Relaxed structures: Im-3m Ta(111) on R-3m BaSiF6(11-20)

3 cells of Ta(111) on 2 of BaSiF6(11-20), with [10-1] along [1-10-1]; the film is strained by +2.1% and −0.7% in the plane and −0.6% along its normal. The learned potential PET-MAD placed the film on the substrate, for up to three pairs of terminations. DFT then relaxed up to 6 Å on each side of the interface, with the rest of the substrate held and the rest of the film rigid, and the same atoms of each slab alone.

The interface (Ba12F72Si12Ta39), relaxed in r2SCAN+rVV10:
135
Lattice="4.7223 0 0 2.0742 12.0987 0 0 0 48" pbc="T T F"
F 3.409 0.625 7.261
F 4.707 5.421 7.266
F 2.085 6.674 7.261
F 3.383 11.47 7.266
F 1.574 1.524 8.422
F 1.827 4.521 8.418
Si 1.039 6.047 8.394
F 4.972 7.573 8.422
F 5.226 10.57 8.418
Si 4.437 12.096 8.394
Ba 4.063 3.023 8.542
Ba 2.739 9.073 8.542
F 3.416 0.566 9.628
F 4.716 5.48 9.634
F 2.092 6.616 9.628
F 3.392 11.53 9.634
F 0.616 2.49 10.888
F 2.782 3.558 10.889
F 4.014 8.539 10.888
F 6.18 9.608 10.889
Ba 0.001 -0.001 12.029
Ba 3.399 6.048 12.029
F 2.403 1.486 12.074
Si 1.7 3.024 12.084
F 0.998 4.563 12.073
F 5.801 7.535 12.074
Si 5.098 9.074 12.084
F 4.396 10.612 12.073
F 0.612 2.489 13.263
F 2.786 3.56 13.263
F 4.01 8.538 13.263
F 6.185 9.61 13.263
F 3.448 0.536 14.453
F 4.672 5.514 14.453
F 2.124 6.585 14.453
F 3.348 11.563 14.453
Si 2.361 0 15.641
F 1.655 1.543 15.641
Ba 4.06 3.025 15.641
F 1.743 4.506 15.641
Si 1.037 6.049 15.641
F 5.054 7.592 15.641
Ba 2.736 9.074 15.641
F 5.141 10.556 15.641
F 3.448 0.536 16.828
F 4.672 5.514 16.828
F 2.124 6.585 16.828
F 3.348 11.563 16.828
F 0.612 2.489 18.019
F 2.786 3.56 18.019
F 4.01 8.538 18.019
F 6.185 9.61 18.019
Ba 0 0 19.207
F 2.405 1.482 19.207
Si 1.699 3.025 19.207
F 0.993 4.568 19.207
Ba 3.398 6.049 19.207
F 5.803 7.531 19.207
Si 5.097 9.074 19.207
F 4.391 10.617 19.207
F 0.612 2.489 20.394
F 2.786 3.56 20.394
F 4.01 8.538 20.394
F 6.185 9.61 20.394
F 3.448 0.536 21.585
F 4.672 5.514 21.585
F 2.124 6.585 21.585
F 3.348 11.563 21.585
F 5.049 7.592 22.734
Si 2.357 0.008 22.779
F 1.656 1.552 22.762
Ba 4.073 3.017 22.772
F 1.741 4.527 22.77
Si 5.755 6.06 22.762
Ba 2.718 9.096 22.77
F 5.134 10.563 22.791
F 3.316 11.6 23.945
F 3.445 0.542 23.959
F 4.678 5.514 23.956
F 2.108 6.609 23.959
F 4.152 8.547 24.999
F 2.697 3.564 25.05
F 0.551 2.465 25.314
F 6.285 9.633 25.322
F 4.353 10.646 26.228
F 2.463 1.485 26.313
Ba 3.4 6.075 26.316
Si 5.031 9.091 26.327
Si 1.766 3.036 26.35
F 0.993 4.543 26.427
Ba 0.018 -0.001 26.452
F 5.801 7.584 26.456
F 3.825 8.571 27.331
F 2.929 3.596 27.394
F 0.794 2.453 27.681
F 5.934 9.707 27.681
Ta 1.012 2.116 29.865
Ta 5.642 10.092 29.863
Ta 3.31 6.148 30.067
Ta 3.214 11.503 30.632
Ta 3.376 3.415 30.71
Ta 5.662 7.46 30.744
Ta 3.474 0.724 31.406
Ta 1 4.738 31.457
Ta 3.281 8.835 31.471
Ta 1.065 2.07 32.537
Ta 5.611 10.165 32.54
Ta 3.333 6.117 32.576
Ta 3.221 11.5 33.417
Ta 3.402 3.403 33.464
Ta 5.674 7.476 33.482
Ta 3.465 0.737 34.353
Ta 1.003 4.769 34.377
Ta 3.275 8.827 34.384
Ta 1.059 2.097 35.317
Ta 3.325 6.13 35.317
Ta 5.59 10.163 35.317
Ta 3.394 3.437 36.269
Ta 5.659 7.47 36.269
Ta 3.203 11.503 36.269
Ta 3.46 0.746 37.221
Ta 1.003 4.778 37.221
Ta 3.269 8.811 37.221
Ta 1.074 2.087 38.117
Ta 3.34 6.12 38.117
Ta 5.605 10.153 38.117
Ta 3.406 3.427 39.229
Ta 5.671 7.46 39.229
Ta 3.214 11.493 39.229
Ta 3.474 0.732 39.959
Ta 1.018 4.765 39.959
Ta 3.283 8.798 39.959
Ta 1.092 2.073 40.697
Ta 3.357 6.106 40.697
Ta 5.623 10.138 40.697

The strained slab of Im-3m Ta(111) alone (Ta39), relaxed in r2SCAN+rVV10:
39
Lattice="4.7223 0 0 2.0742 12.0987 0 0 0 24" pbc="T T F"
Ta 1.05 2.126 6.681
Ta 3.315 6.159 6.681
Ta 5.581 10.192 6.681
Ta 3.395 3.46 7.395
Ta 5.66 7.493 7.396
Ta 3.204 11.526 7.396
Ta 3.47 0.764 8.148
Ta 1.013 4.797 8.148
Ta 3.278 8.83 8.148
Ta 1.074 2.104 9.246
Ta 3.339 6.137 9.246
Ta 5.605 10.17 9.246
Ta 3.412 3.445 10.15
Ta 5.678 7.477 10.15
Ta 3.221 11.51 10.15
Ta 3.465 0.761 11.062
Ta 1.008 4.794 11.062
Ta 3.274 8.827 11.062
Ta 1.058 2.116 11.995
Ta 3.323 6.148 11.995
Ta 5.589 10.181 11.995
Ta 3.392 3.456 12.948
Ta 5.658 7.489 12.948
Ta 3.201 11.521 12.948
Ta 3.459 0.764 13.9
Ta 1.002 4.797 13.9
Ta 3.267 8.83 13.9
Ta 1.073 2.106 14.795
Ta 3.338 6.138 14.795
Ta 5.604 10.171 14.795
Ta 3.404 3.446 15.907
Ta 5.67 7.479 15.907
Ta 3.213 11.511 15.907
Ta 3.473 0.75 16.638
Ta 1.016 4.783 16.638
Ta 3.282 8.816 16.638
Ta 1.09 2.091 17.375
Ta 3.356 6.124 17.375
Ta 5.622 10.157 17.375
